Relaxed structures from a DFT study of the aqueous cleavage of the Si-N bond of Si(NH2)3-NH2 (a cluster model of silicon nitride) by H2PO4⁻; 3 further explicit waters

They can include metastable forms and fragments. Learned potentials proposed many of the starting structures.

The reactants' complex (16 H, 4 N, 7 O, 1 P and 1 Si atoms, charge -1, singlet), relaxed in B3LYP-D4 in a continuum of water:
29
pbc="F F F"
N -1.249 -1.179 -1.453
Si 0.206 -1.823 -0.755
N 0.364 -3.471 -1.195
N 0.314 -1.807 0.962
N 1.409 -0.66 -1.266
O 2.003 1.955 1.775
P 0.668 2.158 1.112
O -0.316 1.065 1.76
O 0.726 1.799 -0.442
O 0.041 3.528 1.186
O 2.891 -0.696 1.847
O -2.201 3.444 -0.391
O -2.47 0.732 0.289
H -2.017 -1.835 -1.6
H -1.141 -0.616 -2.298
H 0.197 -3.755 -2.158
H 1.09 -4.048 -0.773
H -0.066 -2.608 1.464
H 0.041 -0.941 1.431
H 1.486 -0.519 -2.275
H 2.348 -0.834 -0.904
H -1.186 0.955 1.261
H 1.019 0.853 -0.696
H 2.098 -1.201 1.558
H 2.592 0.244 1.823
H -1.41 3.558 0.198
H -2.905 3.96 0.029
H -2.464 1.63 -0.115
H -2.065 0.112 -0.374

The products' complex (16 H, 4 N, 7 O, 1 P and 1 Si atoms, charge -1, singlet), relaxed in B3LYP-D4 in a continuum of water:
29
pbc="F F F"
N -1.759 1.39 -1.487
Si -0.403 0.629 -0.769
N -0.826 1.498 0.949
N -0.019 -0.287 -2.455
N 2.467 1.311 1.533
O 0.31 -0.652 2.314
P -0.062 -1.687 1.254
O -1.259 -2.55 1.649
O 1.136 -2.512 0.785
O -0.578 -0.867 -0.052
O 2.133 -2.103 -1.629
O 1.121 1.269 -0.802
O -3.552 -1.2 1.249
H -2.001 1.301 -2.469
H 2.481 2.138 2.132
H -0.504 2.467 1.022
H -0.373 0.931 1.693
H 0.248 0.348 -3.213
H 0.775 -0.934 -2.297
H 3.43 0.978 1.462
H 1.918 0.585 2.013
H -0.802 -0.852 -2.797
H -2.345 2.07 -1.014
H 1.771 -2.244 -0.703
H 2.934 -1.573 -1.505
H -1.828 1.496 1.159
H 1.632 1.374 0.067
H -2.705 -1.707 1.405
H -3.342 -0.618 0.504

An intermediate (16 H, 4 N, 7 O, 1 P and 1 Si atoms, charge -1, singlet), relaxed in B3LYP-D4 in a continuum of water:
29
pbc="F F F"
N -0.286 -1.719 -1.023
Si 0.558 -0.791 0.195
N -0.93 -1.047 1.434
N 1.675 -1.458 1.31
N 1.987 -0.421 -1.107
O 0.335 0.858 0.266
P -0.795 2.021 0.256
O -2.129 1.333 -0.041
O -0.75 2.646 1.651
O -0.352 2.983 -0.843
O -0.441 0.881 3.614
O -2.01 0.045 -2.425
O 0.454 1.44 -2.935
H 0.267 -2.136 -1.771
H -0.967 -2.407 -0.707
H -0.755 -0.54 2.32
H -1.77 -0.613 1.03
H 2.656 -1.614 1.101
H 1.405 -1.871 2.197
H 1.588 0.153 -1.871
H 2.43 -1.245 -1.525
H 2.735 0.139 -0.689
H 0.242 2.07 -2.195
H 0.502 0.878 3.834
H -0.536 1.576 2.895
H -1.431 -0.659 -2.037
H -2.162 0.608 -1.619
H -0.37 0.909 -2.976
H -1.151 -2.02 1.662

An intermediate (16 H, 4 N, 7 O, 1 P and 1 Si atoms, charge -1, singlet), relaxed in B3LYP-D4 in a continuum of water:
29
pbc="F F F"
N -0.61 1.463 0.026
Si -1.018 -0.239 -0.161
N -0.484 -1.039 -1.632
N -2.105 -0.983 0.952
N -2.696 0.372 -1.203
O 2.719 -1.524 1.36
P 1.786 -0.344 1.27
O 2.284 0.838 0.463
O 0.39 -0.817 0.738
O 1.508 0.127 2.788
O 2.01 0.201 -2.213
O -0.545 1.888 2.75
O 3.313 -2.205 -1.291
H 0.395 1.647 -0.032
H -1.1 2.151 -0.542
H -3.3 -0.414 -1.46
H 0.028 -1.906 -1.478
H -3.112 -0.862 0.956
H -1.76 -1.372 1.824
H 2.178 0.528 -1.296
H -2.461 0.857 -2.074
H 0.783 0.812 2.849
H -1.147 -1.187 -2.391
H 1.094 -0.175 -2.142
H -0.261 2.801 2.909
H -0.673 1.821 1.753
H 2.911 -1.424 -1.728
H -3.276 1.019 -0.659
H 3.148 -2.034 -0.334

An intermediate (16 H, 4 N, 7 O, 1 P and 1 Si atoms, charge -1, singlet), relaxed in B3LYP-D4 in a continuum of water:
29
pbc="F F F"
N 1.745 -0.035 -1.725
Si 0.944 0.051 -0.198
N 2.198 -1.471 0.413
N 1.592 0.99 1.141
N -0.392 -1.041 0.149
O -1.606 3.096 -1.731
P -1.49 1.643 -1.37
O -0.093 1.387 -0.694
O -1.452 0.836 -2.771
O -2.587 1.055 -0.507
O -2.569 1.413 2.202
O -1.282 -1.831 -2.336
O -0.108 0.556 3.29
H 2.329 -0.813 -2.016
H 1.355 0.457 -2.523
H 2.083 -1.7 1.404
H 2.031 -2.339 -0.107
H 2.536 0.787 1.468
H 1.499 1.999 1.032
H -1.265 -0.575 0.397
H -0.241 -1.816 0.792
H 3.187 -1.239 0.28
H -1.446 -0.156 -2.668
H -1.705 1.098 2.547
H -2.529 1.282 1.222
H -0.945 -1.67 -1.401
H -2.154 -2.239 -2.225
H -0.164 -0.404 3.411
H 0.529 0.679 2.524
